Relaxed structures: amorphous SiO2/HfO2 with an oxide layer of 75% Ge and 25% Ho

Each slab has the added oxide between SiO2 below and HfO2 above. Learned potentials melted, quenched and relaxed it. DFT then relaxed only its middle, for up to 12 steps.

A slab (Ge6Hf24Ho2O111Si24), relaxed in r2SCAN:
167
Lattice="10.5 0 0 0 10.5 0 0 0 29" pbc="T T F"
O 4.976 3.59 5.186
O 7.311 4.863 5.238
O 5.118 6.359 5.246
O 6.064 8.851 5.298
O 5.819 0.955 5.387
O 8.28 0.032 5.519
O 8.697 2.614 5.492
O 0.345 1.408 5.565
O 3.318 1.573 5.665
Si 5.746 4.946 5.702
Si 4.845 2.131 5.938
O 3.46 8.271 5.901
Si 6.719 10.214 5.923
Si 8.514 4.124 6.05
O 9.864 5.05 5.996
Si 5.002 7.804 5.976
Si 9.296 1.217 6.068
Si 1.825 1.175 6.242
O 1.703 10.051 6.248
O 1.164 7.209 6.453
Si 2.095 8.552 6.728
Si 0.31 5.913 7.027
O 5.679 4.941 7.335
O 5.481 2.404 7.448
O 1.847 2.175 7.53
O 7.958 3.794 7.546
O 5.318 7.782 7.576
O 6.62 9.999 7.56
O 9.252 0.925 7.698
O 1.253 4.799 7.76
Si 6.4 3.652 8.019
O 9.771 6.56 8.053
O 2.117 8.838 8.327
Si 1.799 3.466 8.509
Si 5.643 9.071 8.509
O 8.858 8.914 8.727
O 4.357 10.012 8.827
Si 8.811 0.033 8.98
O 3.224 3.839 9.199
Si 9.349 7.454 9.316
Si 2.948 9.63 9.526
O 6.44 3.757 9.599
O 0.902 2.83 9.735
O 7.52 0.728 9.761
O 2.097 0.405 10.015
O 6.111 8.602 9.985
O 9.936 0.149 10.136
O 8.336 6.454 10.102
O 0.027 7.764 10.405
Si 1.55 1.741 10.775
Si 3.231 3.945 10.836
O 3.606 8.94 10.883
Si 6.221 3.981 11.169
O 2.211 5.134 11.226
Si 7.062 1.025 11.3
Si 5.209 9.085 11.284
O 2.804 2.5 11.448
O 4.678 4.213 11.434
O 5.764 0.117 11.61
Si 8.497 5.693 11.559
Si 9.903 0.24 11.738
O 6.775 2.559 11.787
O 9.303 4.344 11.828
O 6.948 5.23 11.88
O 0.518 1.381 11.992
Si 10.396 7.809 12.036
O 8.434 0.802 12.227
O 9.129 6.901 12.49
O 10.161 9.355 12.487
O 5.558 8.207 12.569
O 1.287 7.381 12.703
Ge 2.074 5.838 12.818
O 3.712 6.059 13.316
Ho 8.892 3 13.507
O 1.083 4.755 13.759
Ge 5.426 8.519 14.293
O 7.245 1.849 14.717
O 10.304 2.015 14.653
O 3.911 9.245 14.66
O 6.928 9.384 14.676
Ge 4.368 5.689 14.901
O 5.114 4.136 14.991
O 5.562 6.989 15.137
O 9.225 4.482 15.228
Ge 0.537 5.065 15.394
Ge 7.53 0.28 15.524
O 4.116 1.337 15.781
O 0.341 6.696 15.868
O 9.21 10.446 15.943
Hf 5.631 2.53 16.03
O 3.031 5.894 15.967
Ge 10.447 1.3 16.194
O 1.285 0.139 16.296
Hf 3.328 10.139 16.344
O 1.154 3.782 16.383
O 7.764 6.362 16.362
Si 8.378 4.921 16.585
Ho 0.029 8.603 16.744
O 6.6 0.765 16.926
O 7.172 3.868 16.971
O 5.222 8.959 17.183
O 2.344 8.454 17.357
Hf 6.667 7.478 17.598
O 8.563 8.495 17.725
O 9.963 2.05 17.761
O 9.477 4.935 17.831
O 5.077 5.994 17.867
Hf 3.153 6.614 17.868
O 5.029 2.703 18.012
Hf 0.865 3.786 18.345
O 3.493 0.129 18.419
O 1.852 5.431 18.648
Hf 5.868 10.281 18.657
Hf 6.039 4.38 18.778
O 0.4 9.103 18.846
O 2.03 2.425 19.108
O 7.213 6.095 19.063
O 7.691 0.53 19.28
O 6.718 8.662 19.363
Hf 2.326 9.244 19.379
O 3.393 7.7 19.592
Hf 8.929 9.202 19.632
Hf 8.905 2.02 19.692
Hf 3.843 2.172 19.666
O 7.631 3.661 19.765
Hf 8.919 5.507 19.786
O 10.172 3.818 20.124
O 4.742 3.89 20.218
O 9.637 7.321 20.218
O 10.005 0.44 20.287
O 4.975 0.589 20.268
O 8.756 2.149 21.866
O 3.505 2.154 21.866
O 3.507 5.646 21.861
O 8.754 5.652 21.861
O 3.505 9.163 21.858
O 8.753 9.162 21.857
O 6.03 2.148 22.055
O 0.78 2.152 22.065
O 0.777 5.649 22.058
O 6.029 5.645 22.062
O 6.027 9.148 22.058
O 0.778 9.153 22.055
Hf 4.911 0.399 22.347
Hf 10.162 0.402 22.35
Hf 4.917 7.397 22.348
Hf 10.165 7.402 22.345
Hf 4.912 3.895 22.352
Hf 10.164 3.898 22.353
Hf 7.495 2.146 23.448
Hf 2.25 5.649 23.444
Hf 7.5 5.645 23.447
Hf 2.249 9.153 23.442
Hf 7.5 9.15 23.444
Hf 2.248 2.15 23.452
O 3.538 0.402 23.821
O 8.787 0.398 23.822
O 3.54 3.9 23.825
O 8.787 3.901 23.821
O 3.541 7.402 23.814
O 8.792 7.403 23.814
O 1.096 0.399 23.876
O 6.344 0.399 23.873
O 1.099 3.903 23.879
O 6.347 3.894 23.877
O 1.103 7.401 23.867
O 6.353 7.397 23.873

A slab (Ge6Hf24Ho2O111Si24), relaxed in r2SCAN:
167
Lattice="10.5 0 0 0 10.5 0 0 0 30" pbc="T T F"
O 4.485 0.013 5.37
O 4.401 7.62 5.432
O 4.502 2.638 5.916
O 2.312 8.982 6.01
Si 3.951 9.093 5.968
O 3.802 5.15 6.112
Si 5.057 1.201 6.367
O 6.688 1.162 6.532
O 2.048 3.235 6.744
Si 4.222 6.594 6.713
Si 3.596 3.694 6.76
O 0.42 6.954 7.147
Si 1.615 8.083 7.219
O 8.996 0.065 7.419
O 10.227 4.294 7.369
O 4.698 9.013 7.432
O 5.656 6.439 7.455
O 8.428 6.353 7.645
O 2.917 7.122 7.628
Si 7.608 0.792 7.848
Si 0.862 3.185 7.844
O 4.47 0.941 7.884
Si 9.959 5.845 7.886
O 0.477 1.61 8.027
O 0.916 9.347 8.02
Si 10.395 0.1 8.281
O 4.059 3.789 8.308
Si 6.963 6.134 8.348
O 6.933 4.547 8.638
Si 5.059 10.08 8.58
O 8.03 2.126 8.719
O 6.671 10.283 8.747
O 1.39 3.783 9.271
O 10.18 5.744 9.488
Si 7.183 3.226 9.557
O 6.828 7.211 9.564
Si 4.168 2.933 9.703
O 9.89 10.497 9.828
O 5.743 2.569 9.909
O 4.801 9.118 9.889
O 3.286 1.59 10.011
Si 1.083 5.262 10.154
O 1.874 6.774 10.16
Si 5.519 7.728 10.386
O 4.538 6.451 10.454
O 2.189 9.715 10.524
O 3.772 3.989 10.849
O 8.011 3.503 10.92
Si 1.679 8.189 11.006
Si 2.792 0.593 11.208
O 0.07 8.331 11.168
Si 9.683 9.682 11.204
O 8.144 9.254 11.472
Si 4.385 5.289 11.574
O 1.008 4.889 11.712
O 5.933 7.949 11.933
O 4.119 0.339 12.114
O 1.71 1.41 12.117
O 5.819 4.986 12.279
O 2.452 8.107 12.409
O 10.074 0.092 12.461
Si 8.474 3.566 12.459
Si 7.162 8.706 12.615
O 9.77 2.649 12.701
O 3.326 5.628 12.707
O 8.681 5.122 12.879
Si 0.318 1.429 12.973
Si 1.867 5.036 13.121
O 7.255 3.02 13.502
O 6.477 9.923 13.456
O 7.947 7.688 13.642
Ge 4.756 10.339 13.66
O 1.761 3.693 13.933
Ge 5.918 4.272 13.897
Si 8.314 6.114 14.11
O 1.398 6.298 14.072
Ge 2.083 8.112 14.113
O 3.468 9.405 14.397
O 4.412 3.868 14.494
O 0.741 1.332 14.557
O 5.068 1.223 14.685
O 0.548 8.734 14.654
O 6.95 5.44 14.812
O 8.734 0.424 14.884
O 9.524 6.36 15.09
Hf 7.138 1.583 15.237
Ho 2.94 2.395 15.201
Ho 9.171 8.716 15.59
O 2.603 7.61 15.803
Ge 10.147 1.181 16.004
O 5.496 9.107 15.975
O 6.328 3.213 16.2
Hf 0.889 6.454 16.155
O 9.079 2.564 16.343
O 2.674 0.498 16.378
O 7.533 7.275 16.632
Hf 3.571 9.318 16.659
O 1.205 4.575 16.799
O 6.923 0.927 17.062
O 9.67 10.342 17.122
Hf 6.718 4.978 17.184
O 0.845 1.891 17.256
O 3.589 2.807 17.35
O 10.176 7.576 17.25
Ge 6.295 8.3 17.273
O 8.765 4.976 17.416
O 4.73 5.542 17.544
Hf 5.526 2.141 17.98
Hf 10.205 3.57 17.969
O 4.424 0.292 18.134
Hf 2.97 4.666 18.062
O 2.075 6.535 18.084
O 4.819 8.105 18.325
O 2.257 9.306 18.302
Hf 2.443 1.119 18.496
O 7.164 9.254 18.457
Hf 8.374 0.496 18.588
Hf 9.018 6.672 18.647
O 6.324 3.756 18.733
O 6.974 6.304 18.857
O 9.371 2.201 19.308
O 1.593 3.32 19.297
Ge 1.977 7.861 19.256
O 10.045 5.115 19.483
O 6.44 1.168 19.616
Hf 5.163 6.377 19.718
Hf 5.45 9.752 19.751
O 3.67 4.96 19.885
O 0.371 7.767 19.876
O 9.141 9.914 19.924
O 3.902 2.203 20.023
O 1.284 0.664 20.14
O 3.042 7.418 20.636
O 3.692 10.072 20.576
O 8.748 7.1 20.659
O 5.934 8.017 20.713
Hf 10.398 1.846 21.075
Hf 2.671 3.666 21.156
Hf 9.916 8.868 21.447
Hf 5.301 1.876 21.494
Hf 10.066 5.503 21.505
O 5.88 5.661 21.496
O 6.116 10.367 21.626
O 1.571 5.237 21.771
Hf 2.474 0.146 22.006
O 9.623 0.403 22.148
O 9.664 3.571 22.052
Hf 7.337 7.189 22.087
O 1.722 2.075 22.178
O 7.144 2.278 22.343
O 4.356 3.698 22.28
O 1.189 9.201 22.309
O 0.102 7.112 22.557
Hf 2.194 7.27 22.561
O 8.279 8.869 22.704
O 4.191 0.889 22.829
O 8.4 5.611 22.793
Hf 5.23 9.454 23.243
Hf 7.912 0.527 23.264
Hf 4.998 5.412 23.303
O 3.311 9.003 23.261
O 5.796 7.482 23.413
Hf 8.037 3.654 23.478
O 3.244 6.143 23.805
O 6.383 4.413 24.277
O 8.635 1.998 24.383
O 6.47 10.335 24.433

A slab (Ge6Hf24Ho2O111Si24), relaxed in r2SCAN:
167
Lattice="10.5 0 0 0 10.5 0 0 0 29" pbc="T T F"
O 0.985 2.749 5.142
O 1.237 5.369 5.269
O 4.037 5.784 5.34
O 2.121 0.061 5.516
O 10.129 0.573 5.517
O 2.299 7.861 5.494
O 9.185 4.072 5.725
Si 0.334 4.105 5.839
O 6.572 4.59 5.828
Si 2.515 6.272 5.817
O 8.583 8.67 5.821
Si 1.067 1.28 5.851
O 7.373 2.01 5.904
O 6.233 7.219 5.888
Si 5.492 5.781 6.154
Si 7.741 3.559 6.356
Si 1.964 9.177 6.391
Si 9.562 9.841 6.429
O 6.373 9.893 6.361
Si 7.108 8.425 6.52
Si 7.122 0.737 6.919
O 0.416 9.106 6.941
O 8.574 0.166 7.446
O 1.441 1.63 7.42
O 0.587 4.054 7.44
O 2.531 6.176 7.434
O 5.068 5.57 7.714
O 2.905 9.26 7.717
O 7.752 3.458 8.011
O 3.155 3.699 7.985
O 7.347 8.009 8.08
O 6.284 1.317 8.176
Si 1.657 3.068 8.156
Si 3.575 5.255 8.269
Si 7.07 2.47 9.114
Si 2.462 8.995 9.263
O 0.999 8.307 9.417
O 1.233 3.048 9.684
Si 7.307 8.3 9.686
O 3.619 7.992 9.797
O 5.858 3.174 9.918
O 3.448 5.275 9.855
O 8.845 8.115 10.129
O 2.389 10.403 10.105
O 6.831 9.78 10.239
O 8.201 2.138 10.329
O 6.171 7.279 10.332
Si 10.369 8.405 10.611
Si 4.69 7.639 10.954
O 0.002 9.966 11.149
Si 0.987 3.186 11.239
Si 1.447 0.164 11.422
Si 3.473 4.988 11.433
Si 5.647 2.802 11.489
O 5.434 1.182 11.599
O 9.946 3.659 11.62
Si 6.038 10.164 11.631
O 0.268 7.331 11.7
O 1.304 1.738 11.83
O 1.893 4.478 11.819
O 4.884 9.029 11.756
Si 8.518 2.727 11.885
O 4.383 3.733 11.932
O 4.053 6.44 11.914
O 7.009 3.22 12.281
O 2.174 10.002 12.663
Ho 10.473 5.715 12.893
O 7.021 10.031 12.907
O 8.374 5.425 12.979
O 9.051 1.922 13.197
O 8.338 7.845 13.707
O 5.985 6.652 13.935
Si 7.63 6.382 14.006
O 1.986 7.625 14.142
Ge 2.615 9.218 14.107
O 4.364 9.303 14.213
Si 7.72 9.267 14.163
O 2.651 4.886 14.849
O 8.885 10.17 14.764
Ge 9.117 1.391 14.908
Ge 5.262 7.969 14.883
O 10.48 5.833 15.053
O 4.756 2.009 15.205
O 6.659 8.922 15.367
O 2.389 10.395 15.431
O 7.844 5.898 15.543
O 0.226 1.314 15.638
Hf 1.969 6.393 15.775
O 8.025 2.206 15.963
Ho 4.195 3.932 15.979
O 4.097 7.3 15.994
Hf 4.078 0.795 16.481
Ge 9.37 5.795 16.46
O 0.897 8.564 16.465
Ge 0.832 10.37 16.527
O 3.117 2.47 17.195
O 0.563 6.078 17.376
O 5.823 3.979 17.536
O 3.133 5.673 17.491
O 8.804 7.311 17.518
O 4.712 9.512 17.467
O 8.841 4.586 17.624
O 9.837 10.091 17.642
O 5.779 1.255 17.803
Hf 7.304 2.603 17.805
O 2.039 0.293 17.892
O 5.928 6.605 18.082
Hf 4.158 7.637 18.093
Hf 0.138 7.962 18.26
Ge 7.413 7.375 18.605
O 9.237 2.331 18.727
O 2.196 7.843 18.662
Hf 2.38 2.358 19.047
O 7.255 9.031 19.04
O 0.96 3.841 19.244
Hf 2.138 5.522 19.287
Hf 5.69 10.355 19.298
Hf 9.429 0.411 19.406
Hf 5.54 4.822 19.365
O 3.684 3.848 19.509
Hf 9.334 4.266 19.522
O 7.289 3.737 19.63
Hf 2.331 9.735 19.657
O 4.216 8.943 19.787
O 0.339 9.202 19.809
O 3.767 1.01 19.851
O 7.439 0.958 19.853
O 4.046 6.33 19.883
O 7.697 6.267 19.908
O 0.331 6.354 19.89
O 0.761 1.223 19.957
O 2.244 5.159 21.548
O 5.753 5.164 21.544
O 2.246 10.408 21.547
O 5.755 10.411 21.544
O 9.256 10.41 21.54
O 9.251 5.164 21.551
O 2.249 2.432 21.746
O 5.752 2.435 21.736
O 9.25 2.438 21.738
O 2.259 7.684 21.743
O 5.758 7.687 21.735
O 9.261 7.685 21.743
Hf 0.498 1.317 22.029
Hf 4.001 1.32 22.032
Hf 7.503 1.32 22.025
Hf 0.508 6.568 22.037
Hf 4.008 6.571 22.03
Hf 7.507 6.571 22.031
Hf 2.25 3.903 23.132
Hf 5.753 3.905 23.126
Hf 9.25 3.904 23.131
Hf 2.259 9.153 23.132
Hf 5.761 9.153 23.127
Hf 9.261 9.156 23.127
O 0.502 5.192 23.508
O 4 5.195 23.498
O 7.499 5.196 23.503
O 0.502 10.442 23.501
O 4.004 10.444 23.5
O 7.512 10.444 23.495
O 0.496 2.751 23.558
O 4.004 2.755 23.557
O 7.5 2.754 23.554
O 0.512 8 23.564
O 4.014 8.003 23.558
O 7.507 8.004 23.556

A slab (Ge6Hf24Ho2O111Si24), relaxed in r2SCAN:
167
Lattice="10.5 0 0 0 10.5 0 0 0 29" pbc="T T F"
O 5.09 1.649 5.217
O 2.459 2.173 5.232
O 3.092 10.142 5.199
O 7.808 2.2 5.482
O 2.63 7.328 5.506
Si 3.602 1.123 5.702
O 6.095 4.151 5.743
O 10.441 2.784 5.797
Si 6.279 2.517 5.933
O 2.141 4.635 5.89
O 9.418 0.23 5.96
O 0.182 6.115 5.952
Si 3.26 8.761 6.049
Si 1.507 3.139 6.129
Si 9.194 1.832 6.258
Si 1.749 6.162 6.282
O 4.846 8.746 6.273
O 8.343 5.433 6.389
O 9.32 8.074 6.516
Si 6.777 5.261 6.734
O 6.265 6.781 6.689
O 7.219 9.412 6.812
Si 9.443 6.507 6.888
Si 8.832 9.543 6.913
Si 6.088 8.315 7.179
O 3.617 1.126 7.333
O 6.202 2.205 7.532
O 2.619 8.9 7.527
O 1.699 2.822 7.724
O 8.988 1.961 7.883
O 1.749 6.509 7.89
O 6.53 4.688 8.233
Si 3.077 2.262 8.36
O 9.324 9.931 8.411
O 4.138 3.494 8.46
O 9.465 6.393 8.52
Si 5.746 3.326 8.61
Si 2.61 7.685 8.602
O 5.972 8.357 8.812
O 3.969 6.852 8.915
Si 9.185 0.896 9.083
O 2.933 1.575 9.807
Si 5.178 7.395 9.842
O 2.063 8.38 9.921
O 0.018 1.169 9.959
O 7.918 0.883 10.084
O 6.126 2.902 10.089
Si 9.334 6.632 10.133
O 5.987 6.117 10.343
O 8.54 7.995 10.582
O 8.475 5.415 10.824
O 0.264 6.874 10.909
Si 1.19 8.157 11.249
O 4.682 8.176 11.156
Si 3.112 1.4 11.406
Si 0.267 0.696 11.495
Si 6.998 5.667 11.513
O 0.532 9.589 11.555
Si 7.817 0.692 11.691
Si 5.829 2.897 11.667
O 3.543 10.386 11.791
O 4.267 2.467 11.863
O 1.584 1.517 12.021
O 7.21 9.717 12.01
Si 8.003 8.303 12.105
O 6.335 4.357 12.214
O 9.336 0.909 12.257
O 6.799 1.775 12.325
Si 3.801 8.881 12.302
O 2.36 7.916 12.438
O 7.154 6.952 12.515
O 9.178 8.544 13.191
O 0.881 5.752 13.74
O 4.335 8.804 13.779
O 3.85 5.643 14.229
Ge 2.339 6.484 14.16
O 0.127 2.084 14.345
O 3.286 2.457 14.327
Ge 8.745 8.894 14.882
O 7.023 8.807 14.998
Ge 1.725 2.185 15.068
O 8.728 0.198 15.181
O 5.258 0.698 15.422
O 5.465 3.822 15.431
Ge 9.295 1.833 15.47
Ge 4.571 2.274 15.539
O 8.621 3.472 15.597
Ho 10.244 5.282 15.551
O 2.118 7.404 15.567
Hf 5.182 9.151 15.555
O 9.255 7.404 15.651
O 1.945 0.617 15.784
Ge 4.816 5.476 15.785
O 1.465 3.74 15.9
O 5.452 7.092 15.991
O 3.801 2.358 17.164
O 3.63 5.437 17.168
O 3.663 9.084 17.196
O 9.173 1.674 17.274
O 8.856 5.442 17.332
Ho 7.59 7.32 17.34
O 6.248 5.266 17.43
O 1.002 5.625 17.497
O 8.808 9.211 17.495
O 6.217 9.287 17.494
O 6.517 2.032 17.581
Hf 7.638 3.787 17.629
Hf 2.268 7.382 17.608
O 1.089 9.04 17.602
Hf 2.27 0.205 17.715
Hf 2.265 3.865 17.845
O 1.331 2.053 17.868
Hf 7.643 0.271 17.951
O 3.838 0.389 19.039
Hf 5.022 2.118 19.015
Hf 5.005 5.573 19.037
Hf 10.11 5.603 19.049
O 3.745 7.275 19.029
Hf 4.921 9.032 19.009
Hf 10.121 9.002 19.046
Hf 10.255 1.986 19.1
O 9.039 3.674 19.085
O 3.807 3.831 19.233
O 9.012 7.278 19.155
O 8.999 0.345 19.436
O 1.046 7.275 19.448
O 6.239 7.295 19.401
O 1.046 0.226 19.492
O 6.306 0.306 19.532
O 6.361 3.818 19.48
O 1.041 3.918 19.502
O 10.404 2.062 21.144
O 10.399 5.557 21.145
O 10.402 9.059 21.146
O 5.154 2.057 21.156
O 5.149 5.552 21.158
O 5.151 9.048 21.157
O 2.433 2.057 21.34
O 7.682 2.055 21.35
O 2.429 5.561 21.342
O 2.431 9.059 21.342
O 7.676 5.552 21.358
O 7.679 9.054 21.353
Hf 1.316 0.309 21.626
Hf 6.568 0.304 21.64
Hf 1.316 3.808 21.623
Hf 6.565 3.802 21.645
Hf 1.315 7.309 21.626
Hf 6.565 7.303 21.644
Hf 3.899 2.055 22.737
Hf 9.157 2.056 22.735
Hf 3.898 5.556 22.738
Hf 9.157 5.553 22.737
Hf 3.898 9.055 22.738
Hf 9.155 9.055 22.736
O 5.194 0.305 23.107
O 10.45 0.31 23.101
O 5.195 3.802 23.117
O 10.452 3.808 23.102
O 5.196 7.301 23.117
O 10.451 7.306 23.103
O 2.752 0.307 23.16
O 8.009 0.306 23.166
O 2.752 3.808 23.153
O 8.009 3.802 23.17
O 2.752 7.309 23.158
O 8.011 7.306 23.166

A slab (Ge6Hf24Ho2O111Si24), relaxed in r2SCAN:
167
Lattice="10.5 0 0 0 10.5 0 0 0 29" pbc="T T F"
O 4.387 8.602 5.16
O 2.157 7.042 5.3
O 7.006 9.18 5.325
O 1.742 9.541 5.378
O 4.971 0.527 5.57
O 9.665 8.575 5.587
Si 2.89 8.423 5.735
Si 5.517 9.542 5.876
O 5.868 2.868 6.014
O 2.182 4.626 6.039
O 10.315 5.756 5.979
O 10.125 0.453 6.107
O 7.888 6.806 6.083
O 8.047 4.34 6.184
Si 8.16 8.385 6.158
Si 0.329 9.527 6.197
O 3.144 2.26 6.322
Si 1.388 6 6.277
Si 4.702 1.822 6.481
O 0.4 2.81 6.498
Si 8.85 5.644 6.648
Si 1.938 3.24 6.802
Si 7.188 3.207 6.906
Si 9.874 1.693 7.079
O 8.286 2.009 7.062
O 3.113 8.473 7.352
O 5.635 9.435 7.49
O 0.643 9.047 7.735
O 1.496 6.551 7.808
O 8.072 8.752 7.753
O 4.987 1.571 8.074
O 8.966 5.626 8.271
Si 1.843 8.073 8.276
O 1.97 3.516 8.387
O 6.578 3.609 8.376
O 10.328 1.296 8.564
Si 6.776 9.222 8.617
Si 5.53 2.699 9.175
O 7.14 0.096 9.336
O 4.377 3.794 9.443
O 1.925 0.643 9.482
O 6.151 8.145 9.635
Si 2.825 3.604 9.848
O 2.164 8.188 9.815
Si 8.812 5.693 9.916
Si 0.498 1.31 9.977
O 8.244 4.185 10.339
O 0.275 2.849 10.514
O 6.068 1.953 10.563
O 8.123 7.008 10.636
O 4.662 10.344 10.558
Si 6.221 0.312 10.654
Ge 3.117 0.585 10.746
O 2.417 4.853 10.811
O 3.011 2.336 10.946
O 10.167 5.389 10.863
Si 6.863 7.99 11.078
O 10.442 0.403 11.191
Si 9.639 3.829 11.155
Si 1.776 8.389 11.353
O 6.913 9.6 11.611
O 0.266 8.235 11.8
O 2.381 9.869 11.832
O 5.971 7.198 12.146
O 2.553 7.205 12.2
Si 2.66 5.552 12.259
O 9.256 3.273 12.611
O 4.203 5.285 12.72
Ge 0.449 0.312 12.871
Si 5.504 6.106 13.22
O 1.675 1.531 13.323
O 1.547 5.219 13.398
O 9.437 0.803 13.601
O 4.477 0.819 13.717
O 6.726 5.112 13.738
Ho 0.495 7.25 13.735
O 7.199 2.012 13.882
Si 8.831 2.291 13.868
O 0.887 9.538 13.99
Ge 2.962 1.314 14.504
Ge 6.042 0.921 14.607
O 5.301 6.686 14.762
O 6.687 9.793 14.927
O 2.92 3.04 14.992
O 9.904 5.957 15.092
O 9.514 2.966 15.151
Ho 0.691 4.26 15.319
Si 6.36 5.523 15.311
O 9.438 8.5 15.419
O 1.669 7.707 15.631
O 2.33 0.532 15.961
O 5.383 1.612 16.041
O 5.528 4.308 16.008
Hf 0.835 9.443 15.986
Ge 8.054 9.475 15.977
Ge 3.858 3.97 16.136
O 2.806 5.313 16.312
O 7.489 5.911 16.342
O 8.754 0.503 16.381
Hf 9.268 6.619 16.868
O 0.39 5.356 17.333
O 7.858 8.408 17.398
Hf 2.096 6.83 17.557
O 0.54 0.128 17.694
O 3.765 3.064 17.686
O 0.322 8.024 17.687
O 3.53 8.151 17.65
O 0.398 2.699 17.787
O 7.452 2.868 17.858
Hf 5.663 1.723 17.987
Hf 9.1 1.538 18.057
Hf 2.153 1.377 18.229
O 6.911 0.322 18.4
O 4.07 0.5 18.375
O 8.932 5.383 18.793
Hf 0.317 4.239 19.117
O 5.591 5.248 19.085
O 2.239 5.348 19.094
Hf 7.361 4.273 19.294
Hf 3.746 9.198 19.287
Hf 7.492 9.155 19.308
Hf 0.323 9.292 19.349
O 9.172 0.083 19.425
Hf 3.914 4.278 19.425
O 2.025 0.022 19.65
O 2.13 2.82 19.742
O 5.517 2.778 19.782
O 9.174 2.948 19.77
O 2.039 7.999 19.764
O 9.143 8.069 19.839
O 5.621 8.429 19.753
O 0.355 4.024 21.434
O 3.855 4.025 21.436
O 7.357 4.022 21.435
O 0.363 9.275 21.43
O 3.862 9.27 21.431
O 7.356 9.274 21.433
O 0.356 1.499 21.628
O 3.858 1.497 21.621
O 7.354 1.496 21.626
O 0.352 6.748 21.629
O 3.856 6.745 21.631
O 7.36 6.744 21.623
Hf 2.107 2.614 21.914
Hf 5.605 2.616 21.916
Hf 9.104 2.614 21.916
Hf 2.105 7.861 21.914
Hf 5.609 7.862 21.915
Hf 9.105 7.864 21.914
Hf 0.357 0.026 23.014
Hf 3.859 0.026 23.012
Hf 7.355 0.028 23.017
Hf 0.351 5.276 23.02
Hf 3.853 5.276 23.021
Hf 7.356 5.278 23.018
O 2.11 1.172 23.438
O 5.604 1.177 23.444
O 9.104 1.177 23.443
O 2.103 3.98 23.39
O 5.603 3.984 23.391
O 9.104 3.984 23.39
O 2.1 6.423 23.444
O 5.609 6.425 23.442
O 9.102 6.428 23.449
O 2.11 9.23 23.385
O 5.61 9.233 23.387
O 9.11 9.237 23.382
